Computed properties of Rb2WF4Cl2 (P4/mmm)

Rb2WF4Cl2 was derived from K2ReF4Cl2 (P4/mmm; itself a randomly generated crystal) by replacing Re by W, then replacing K by Rb.

Method
We optimised the atoms and lattice with plane-wave PBE in GPAW, keeping the symmetry. For comparison we relaxed it with the machine-learned potential PET-MAD-S 1.6.

Computing times, on virtual CPUs of a shared server
Method | k-points | One run
PBE (GPAW) | 8×8×3 | 2.6 min on 2 CPUs
PET-MAD-S 1.6 | n/a | under 1 s on 1 CPU
One run is the wall time to compute the 9-atom cell from scratch, at fixed geometry with those k-points, plus any analysis of its bands, orbitals and charges, which differs between methods.

A machine-learned potential finds that this structure, once disturbed, distorts and gains at least 45 meV per atom. The density of states is a broadened average over interpolated bands, and can be 20% or more from the value at the Fermi level itself.

Structure
data_Rb2WF4Cl2
_symmetry_space_group_name_H-M 'P4/mmm'
_symmetry_Int_Tables_number 123
_cell_length_a 4.231
_cell_length_b 4.231
_cell_length_c 11.425
_cell_angle_alpha 90
_cell_angle_beta 90
_cell_angle_gamma 90
loop_
_atom_site_label
_atom_site_fract_x
_atom_site_fract_y
_atom_site_fract_z
F1 0 0 0.3275
F2 0 0.5 0.5
Cl1 0 0.5 0
Rb1 0.5 0.5 0.2012
W1 0 0 0.5

Properties
Property | Method and value
Formation energy (eV/atom) | PBE gives −1.768, PET-MAD-S 1.6 gives −1.973
Volume per atom (Å³) | PBE gives 22.72, PET-MAD-S 1.6 gives 21.01
Density of states at E_F (states/eV per atom) | PBE gives 0.91

It has no band gap in PBE, and the states at the Fermi level are mainly W d.

Stability
At 0 K, PET-MAD-S 1.6 finds it unstable against strain.